Relaxed structures: Fm-3m NbN(100) on P63/mmc Ru(10-10)

6 cells of NbN(100) on 5 of Ru(10-10), with [01-3] along [2-423]; the film is strained by +2.1% and −3.1% in the plane and +0.5% along its normal. The learned potential PET-MAD placed the film on the substrate, for up to three pairs of terminations. DFT then relaxed up to 6 Å on each side of the interface, with the rest of the substrate held and the rest of the film rigid, and the same atoms of each slab alone.

The interface (36 N, 36 Nb and 50 Ru atoms), relaxed in r2SCAN+rVV10:
122
Lattice="-5.3983 4.2669 0 -2.6992 -8.5338 0 0 0 38.4" pbc="T T F"
Ru -5.397 -5.338 7.487
Ru -2.698 -5.338 7.487
Ru -5.397 -1.071 7.487
Ru -2.698 -1.071 7.487
Ru -5.397 3.196 7.487
Ru -6.746 -3.204 8.148
Ru -4.047 -3.204 8.148
Ru -1.348 -3.204 8.148
Ru -4.047 1.063 8.148
Ru -1.348 1.063 8.148
Ru -4.05 -5.335 9.672
Ru -6.749 -1.068 9.672
Ru -4.05 -1.068 9.672
Ru -1.35 -1.068 9.672
Ru -4.05 3.199 9.672
Ru -2.699 -7.469 10.441
Ru -5.399 -3.202 10.441
Ru -2.699 -3.202 10.441
Ru -5.399 1.065 10.441
Ru -2.699 1.065 10.441
Ru -5.399 -5.334 12.026
Ru -2.7 -5.334 12.026
Ru -5.399 -1.067 12.026
Ru -2.7 -1.067 12.026
Ru -5.399 3.2 12.026
Ru -6.737 -3.192 12.782
Ru -4.05 -3.203 12.804
Ru -1.35 -3.199 12.801
Ru -4.061 1.058 12.783
Ru -1.35 1.066 12.793
Ru -4.05 3.2 14.33
Ru -4.059 -5.319 14.373
Ru -4.066 -1.091 14.395
Ru -1.34 -1.086 14.371
Ru -6.732 -1.044 14.393
Ru -2.693 -7.457 15.039
Ru -2.707 1.055 15.039
Ru -5.393 -3.215 15.146
Ru -2.7 -3.201 15.156
Ru -5.403 1.078 15.154
Ru -5.428 -5.355 16.646
Ru -5.372 3.22 16.648
Ru -2.699 -5.298 16.705
Ru -5.399 -1.069 16.683
Ru -2.699 -1.101 16.697
Ru -4.049 -7.463 17.232
Ru -6.807 -3.179 17.38
Ru -3.996 1.025 17.379
Ru -4.077 -3.247 17.573
Ru -1.323 -3.144 17.571
Nb -4.767 -6.079 19.239
Nb -0.664 -0.274 19.25
Nb -2.042 -4.752 19.406
Nb -3.421 -1.577 19.388
N -4.047 -3.939 19.706
Nb -6.081 -3.234 19.658
N -1.399 -2.394 19.704
Nb -4.769 1.171 19.675
N -5.439 -1.071 19.938
N -4.072 3.21 19.928
N -2.791 -6.742 19.963
N -2.632 0.423 19.955
N -3.402 -1.694 21.745
N -2.029 -4.562 21.789
N -4.777 1.011 21.912
N -4.745 -5.973 21.963
Nb -4.009 -3.8 22.04
N -6.104 -3.24 21.954
Nb -1.414 -2.447 22.048
N -0.671 -0.334 21.978
Nb -2.677 0.403 22.049
Nb -2.725 -6.658 22.07
Nb -5.45 -1.104 22.057
Nb -4.092 3.109 22.086
Nb -2.074 -4.776 24.048
Nb -3.412 -1.875 23.989
Nb -4.645 1.216 24.117
Nb -4.838 -6.156 24.212
N -6.725 -5.113 24.244
N -4.114 -4.012 24.224
Nb -6.057 -3.002 24.2
N -1.395 -2.694 24.228
Nb -0.747 -0.555 24.216
N -2.79 -6.915 24.255
N -5.339 -0.863 24.26
N -2.747 0.209 24.253
Nb -2.71 -6.738 26.376
N -4.734 -6.027 26.376
Nb -6.758 -5.316 26.376
N -2.035 -4.604 26.376
Nb -4.059 -3.893 26.376
N -6.083 -3.182 26.376
Nb -1.36 -2.471 26.376
N -3.384 -1.76 26.376
Nb -5.409 -1.049 26.376
N -0.685 -0.337 26.376
Nb -2.709 0.374 26.376
N -4.734 1.085 26.376
N -2.71 -6.734 28.543
N -6.759 -5.312 28.543
N -4.06 -3.889 28.543
N -1.36 -2.467 28.543
N -5.409 -1.045 28.543
N -2.71 0.377 28.543
Nb -4.734 -6.024 28.742
Nb -2.034 -4.601 28.742
Nb -6.083 -3.179 28.742
Nb -3.384 -1.757 28.742
Nb -0.685 -0.335 28.742
Nb -4.734 1.088 28.742
Nb -2.699 -6.741 30.664
Nb -6.748 -5.319 30.664
Nb -4.049 -3.896 30.664
Nb -1.349 -2.474 30.664
Nb -5.398 -1.052 30.664
Nb -2.699 0.371 30.664
N -4.722 -6.029 30.943
N -2.022 -4.606 30.943
N -6.071 -3.184 30.943
N -3.372 -1.762 30.943
N -0.673 -0.339 30.943
N -4.722 1.083 30.943

The strained slab of Fm-3m NbN(100) alone (36 N and 36 Nb atoms), relaxed in r2SCAN+rVV10:
72
Lattice="-5.3983 4.2669 0 -2.6992 -8.5338 0 0 0 25.6" pbc="T T F"
N -2.781 -7.173 7.067
N -4.129 -4.327 7.104
N -1.432 -2.906 7.067
N -5.461 -1.453 7.063
N -2.779 -0.06 7.104
N -4.112 2.814 7.064
Nb -4.808 -6.489 7.423
Nb -2.108 -5.068 7.422
Nb -6.156 -3.584 7.419
Nb -3.458 -2.222 7.423
Nb -0.758 -0.801 7.422
Nb -4.807 0.683 7.419
Nb -2.737 -6.998 9.369
Nb -4.076 -4.104 9.369
Nb -1.387 -2.731 9.369
Nb -5.478 -1.441 9.373
Nb -2.726 0.163 9.369
Nb -4.129 2.826 9.373
N -4.754 -6.248 9.538
N -2.069 -4.867 9.532
N -6.156 -3.572 9.532
N -3.404 -1.981 9.537
N -0.72 -0.6 9.532
N -4.806 0.695 9.532
N -2.776 -7.133 11.609
N -4.123 -4.276 11.619
N -1.427 -2.866 11.609
N -5.482 -1.461 11.608
N -2.773 -0.009 11.619
N -4.133 2.806 11.608
Nb -4.801 -6.429 11.802
Nb -2.1 -5.027 11.808
Nb -6.157 -3.626 11.819
Nb -3.452 -2.162 11.802
Nb -0.751 -0.76 11.808
Nb -4.808 0.641 11.819
Nb -2.713 -6.749 13.887
N -4.737 -6.038 13.887
N -2.038 -4.615 13.887
Nb -4.062 -3.904 13.887
N -6.087 -3.193 13.887
Nb -1.363 -2.482 13.887
N -3.388 -1.771 13.887
Nb -5.412 -1.06 13.887
N -0.689 -0.348 13.887
Nb -2.713 0.363 13.887
N -4.737 1.074 13.887
Nb -4.063 3.207 13.887
N -2.713 -6.745 16.054
N -4.063 -3.9 16.054
N -1.364 -2.478 16.054
N -5.413 -1.056 16.054
N -2.713 0.367 16.054
N -4.063 3.211 16.054
Nb -4.737 -6.035 16.252
Nb -2.038 -4.612 16.252
Nb -6.086 -3.19 16.252
Nb -3.387 -1.768 16.252
Nb -0.688 -0.345 16.252
Nb -4.737 1.077 16.252
Nb -2.702 -6.752 18.174
Nb -6.751 -5.33 18.174
Nb -4.052 -3.907 18.174
Nb -1.353 -2.485 18.174
Nb -5.402 -1.062 18.174
Nb -2.702 0.36 18.174
N -4.725 -6.04 18.454
N -2.026 -4.617 18.454
N -6.075 -3.195 18.454
N -3.375 -1.773 18.454
N -0.676 -0.35 18.454
N -4.725 1.072 18.454
